Relaxed structures: Ca2Ru2O7

In Ca2Ru2O7, one Ru atom in 8 (site 1 of 2) was replaced by Fe, Co or Ir. All runs used one cell of 44 atoms, in which the atoms and the lattice relaxed.

Ca2Ru2O7 (Imma), spin-polarized, relaxed in PBEsol (doubtful):
{"group": "Imma", "cell": {"a": 7.11, "b": 10.027, "c": 7.346}, "sites": [["Ca", "4a", 0, 0, 0], ["Ca", "4d", 0.25, 0.25, 0.75], ["O", "4e", 0, 0.25, 0.1652], ["O", "8h", 0, 0.0966, 0.7309], ["O", "16j", 0.2022, 0.1166, 0.4322], ["Ru", "4b", 0, 0, 0.5], ["Ru", "4c", 0.25, 0.25, 0.25]]}

Fe substituting for Ru (site 1 of 2) in Ca2Ru2O7 (Imma), 1 in 8, spin-polarized, relaxed in PBEsol:
{"group": "P2/m", "cell": {"a": 7.331, "b": 7.094, "c": 9.974, "beta": 90.75}, "sites": [["Ca", "1a", 0, 0, 0], ["Ca", "1c", 0, 0, 0.5], ["Ca", "1e", 0.5, 0.5, 0], ["Ca", "1h", 0.5, 0.5, 0.5], ["Ca", "4o", 0.2817, 0.2474, 0.2447], ["Fe", "1d", 0.5, 0, 0], ["O", "2m", 0.172, 0, 0.7485], ["O", "2m", 0.2668, 0, 0.4021], ["O", "2m", 0.2788, 0, 0.0852], ["O", "2n", 0.2268, 0.5, 0.3978], ["O", "2n", 0.2305, 0.5, 0.0968], ["O", "2n", 0.3516, 0.5, 0.7607], ["O", "4o", 0.0704, 0.2972, 0.8838], ["O", "4o", 0.0841, 0.3054, 0.613], ["O", "4o", 0.4368, 0.2047, 0.6183], ["O", "4o", 0.44, 0.2006, 0.8835], ["Ru", "1b", 0, 0.5, 0], ["Ru", "1f", 0, 0.5, 0.5], ["Ru", "1g", 0.5, 0, 0.5], ["Ru", "4o", 0.2525, 0.2493, 0.7538]]}

Fe substituting for Ru (site 1 of 2) in Ca2Ru2O7 (Imma), 1 in 8, spin-polarized, relaxed in r2SCAN (doubtful):
{"group": "P2/m", "cell": {"a": 7.326, "b": 7.161, "c": 10.049, "beta": 90.47}, "sites": [["Ca", "1a", 0, 0, 0], ["Ca", "1c", 0, 0, 0.5], ["Ca", "1e", 0.5, 0.5, 0], ["Ca", "1h", 0.5, 0.5, 0.5], ["Ca", "4o", 0.255, 0.2495, 0.2481], ["Fe", "1d", 0.5, 0, 0], ["O", "2m", 0.1514, 0, 0.7483], ["O", "2m", 0.2705, 0, 0.4039], ["O", "2m", 0.2823, 0, 0.0857], ["O", "2n", 0.227, 0.5, 0.4025], ["O", "2n", 0.2298, 0.5, 0.0945], ["O", "2n", 0.351, 0.5, 0.7584], ["O", "4o", 0.0615, 0.2927, 0.8813], ["O", "4o", 0.0696, 0.2955, 0.6176], ["O", "4o", 0.4359, 0.1978, 0.8847], ["O", "4o", 0.439, 0.2066, 0.62], ["Ru", "1b", 0, 0.5, 0], ["Ru", "1f", 0, 0.5, 0.5], ["Ru", "1g", 0.5, 0, 0.5], ["Ru", "4o", 0.2526, 0.2482, 0.7531]]}

Co substituting for Ru (site 1 of 2) in Ca2Ru2O7 (Imma), 1 in 8, spin-polarized, relaxed in PBEsol:
{"group": "P2/m", "cell": {"a": 7.325, "b": 7.099, "c": 9.955, "beta": 91.03}, "sites": [["Ca", "1a", 0, 0, 0], ["Ca", "1c", 0, 0, 0.5], ["Ca", "1e", 0.5, 0.5, 0], ["Ca", "1h", 0.5, 0.5, 0.5], ["Ca", "4o", 0.2805, 0.246, 0.2431], ["Co", "1d", 0.5, 0, 0], ["O", "2m", 0.175, 0, 0.75], ["O", "2m", 0.2666, 0, 0.4036], ["O", "2m", 0.2752, 0, 0.0918], ["O", "2n", 0.2249, 0.5, 0.3983], ["O", "2n", 0.2305, 0.5, 0.0958], ["O", "2n", 0.3554, 0.5, 0.7623], ["O", "4o", 0.0692, 0.2977, 0.8824], ["O", "4o", 0.0861, 0.3053, 0.6134], ["O", "4o", 0.4377, 0.201, 0.8865], ["O", "4o", 0.4378, 0.2048, 0.6192], ["Ru", "1b", 0, 0.5, 0], ["Ru", "1f", 0, 0.5, 0.5], ["Ru", "1g", 0.5, 0, 0.5], ["Ru", "4o", 0.2546, 0.2487, 0.7553]]}

Co substituting for Ru (site 1 of 2) in Ca2Ru2O7 (Imma), 1 in 8, spin-polarized, relaxed in r2SCAN (doubtful):
{"group": "P2/m", "cell": {"a": 7.316, "b": 7.166, "c": 10.022, "beta": 90.85}, "sites": [["Ca", "1a", 0, 0, 0], ["Ca", "1c", 0, 0, 0.5], ["Ca", "1e", 0.5, 0.5, 0], ["Ca", "1h", 0.5, 0.5, 0.5], ["Ca", "4o", 0.2571, 0.2476, 0.2463], ["Co", "1d", 0.5, 0, 0], ["O", "2m", 0.1526, 0, 0.7473], ["O", "2m", 0.2694, 0, 0.4046], ["O", "2m", 0.2808, 0, 0.0905], ["O", "2n", 0.2251, 0.5, 0.4019], ["O", "2n", 0.2305, 0.5, 0.0942], ["O", "2n", 0.3532, 0.5, 0.7581], ["O", "4o", 0.0622, 0.2942, 0.8807], ["O", "4o", 0.0747, 0.297, 0.6158], ["O", "4o", 0.4334, 0.1991, 0.8863], ["O", "4o", 0.4407, 0.2059, 0.6207], ["Ru", "1b", 0, 0.5, 0], ["Ru", "1f", 0, 0.5, 0.5], ["Ru", "1g", 0.5, 0, 0.5], ["Ru", "4o", 0.2552, 0.2481, 0.7548]]}

Ir substituting for Ru (site 1 of 2) in Ca2Ru2O7 (Imma), 1 in 8, spin-polarized, relaxed in PBEsol:
{"group": "P2/m", "cell": {"a": 7.36, "b": 7.111, "c": 10.035, "beta": 90.04}, "sites": [["Ca", "1a", 0, 0, 0], ["Ca", "1c", 0, 0, 0.5], ["Ca", "1e", 0.5, 0.5, 0], ["Ca", "1h", 0.5, 0.5, 0.5], ["Ca", "4o", 0.2235, 0.2512, 0.2504], ["Ir", "1d", 0.5, 0, 0], ["O", "2m", 0.1595, 0, 0.7543], ["O", "2m", 0.2701, 0, 0.401], ["O", "2m", 0.2702, 0, 0.0991], ["O", "2n", 0.2305, 0.5, 0.0957], ["O", "2n", 0.2312, 0.5, 0.4054], ["O", "2n", 0.3226, 0.5, 0.748], ["O", "4o", 0.062, 0.294, 0.6184], ["O", "4o", 0.0636, 0.2951, 0.8821], ["O", "4o", 0.4249, 0.1992, 0.6143], ["O", "4o", 0.429, 0.2054, 0.886], ["Ru", "1b", 0, 0.5, 0], ["Ru", "1f", 0, 0.5, 0.5], ["Ru", "1g", 0.5, 0, 0.5], ["Ru", "4o", 0.251, 0.2495, 0.7501]]}
